Relaxed surfaces of NbMn2Ga (Fm-3m)

Miller indices refer to the conventional cell with roughly a = 6.2 Å. A slab's termination, or an adsorbate's site, needn't be the most stable one. Unless it was free, the lattice is the bulk crystal's, which may come from another functional.

A (100) slab (4 Ga, 8 Mn and 4 Nb atoms, net moment 22.9 μB), relaxed in r2SCAN+rVV10 with the first 8 atoms held:
16
Lattice="4.3728 0 0 0 4.3728 0 0 0 25.6021" pbc="T T F"
Ga 0 0 10.482
Nb 2.186 2.186 10.482
Mn 2.186 0 12.028
Mn 0 2.186 12.028
Nb 0 0 13.574
Ga 2.186 2.186 13.574
Mn 2.186 0 15.12
Mn 0 2.186 15.12
Nb 0 0 7.383
Ga 2.186 2.186 7.445
Mn 2.186 0 8.888
Mn 0 2.186 8.888
Ga 0 0 16.665
Nb 2.186 2.186 16.683
Mn 2.186 0 18.283
Mn 0 2.186 18.283

A (110) slab (5 Ga, 10 Mn and 5 Nb atoms, net moment 27.7 μB), relaxed in r2SCAN+rVV10:
20
Lattice="4.3728 0 0 0 6.1841 0 0 0 23.5256" pbc="T T F"
Mn 2.186 1.549 7.405
Nb 0 3.092 7.377
Mn 2.186 4.635 7.405
Ga 0 0 7.497
Mn 0 1.625 9.541
Mn 0 4.559 9.541
Nb 2.186 0 9.572
Ga 2.186 3.092 9.632
Ga 0 0 11.763
Mn 2.186 1.53 11.763
Nb 0 3.092 11.763
Mn 2.186 4.654 11.763
Ga 2.186 3.092 13.894
Nb 2.186 0 13.953
Mn 0 1.625 13.985
Mn 0 4.559 13.985
Ga 0 0 16.029
Mn 2.186 1.549 16.12
Nb 0 3.092 16.149
Mn 2.186 4.635 16.12

A (111) slab (3 Ga, 6 Mn and 3 Nb atoms, net moment 16.4 μB), relaxed in r2SCAN+rVV10 with the first 4 atoms held:
12
Lattice="4.3728 0 0 -2.1864 3.787 0 0 0 24.5985" pbc="T T F"
Nb 2.186 1.262 10.96
Mn 0 0 11.853
Ga 0 2.525 12.746
Mn 2.186 1.262 13.638
Nb 0 2.525 7.527
Mn 2.186 1.262 8.407
Ga 0 0 9.134
Mn 0 2.525 9.979
Nb 0 0 14.57
Mn 0 2.525 15.547
Ga 2.186 1.262 16.274
Mn 0 0 17.172

A (331) slab (16 Ga, 32 Mn and 16 Nb atoms, net moment 88 μB), relaxed in r2SCAN+rVV10:
64
Lattice="4.3728 0 0 0 19.0606 0 0 0 26.1298" pbc="T T F"
Nb 0 3.261 7.596
Mn 2.186 1.572 7.795
Mn 0 10.943 7.824
Ga 0 0.077 8.225
Ga 2.186 9.398 8.242
Mn 0 7.925 8.538
Mn 2.186 17.601 8.465
Nb 2.186 6.395 8.772
Nb 0 16.084 8.776
Mn 2.186 14.574 9.111
Mn 0 5.035 9.327
Ga 2.186 3.576 9.528
Ga 0 13.071 9.556
Mn 2.186 11.583 9.722
Mn 0 2.152 9.815
Nb 2.186 0.535 10.211
Nb 0 9.998 10.224
Mn 2.186 8.377 10.606
Mn 0 17.965 10.555
Ga 2.186 16.546 10.949
Ga 0 7.019 11.058
Mn 2.186 5.555 11.25
Mn 0 15.097 11.227
Nb 2.186 13.545 11.6
Nb 0 4.032 11.698
Mn 2.186 2.519 11.992
Mn 0 12.024 12.057
Ga 0 0.996 12.311
Ga 2.186 10.511 12.327
Mn 2.186 18.559 12.631
Mn 0 9.052 12.737
Nb 0 17.062 13.035
Nb 2.186 7.516 13.094
Mn 2.186 15.526 13.393
Mn 0 6.019 13.499
Ga 2.186 4.521 13.819
Ga 0 14.067 13.803
Mn 0 2.999 14.138
Mn 2.186 12.554 14.072
Nb 2.186 1.486 14.432
Nb 0 11.033 14.53
Mn 2.186 9.481 14.902
Mn 0 19.023 14.88
Ga 2.186 17.559 15.072
Ga 0 8.032 15.18
Mn 0 16.201 15.524
Mn 2.186 6.613 15.575
Nb 0 4.982 15.918
Nb 2.186 14.58 15.906
Mn 2.186 3.366 16.315
Mn 0 12.995 16.408
Ga 0 1.942 16.602
Ga 2.186 11.507 16.573
Mn 2.186 0.483 16.803
Mn 0 10.005 17.019
Nb 2.186 8.494 17.354
Nb 0 18.183 17.358
Mn 2.186 16.653 17.592
Mn 0 6.977 17.665
Ga 2.186 5.44 17.905
Ga 0 15.18 17.888
Mn 0 3.946 18.334
Mn 2.186 13.635 18.306
Nb 2.186 2.256 18.533
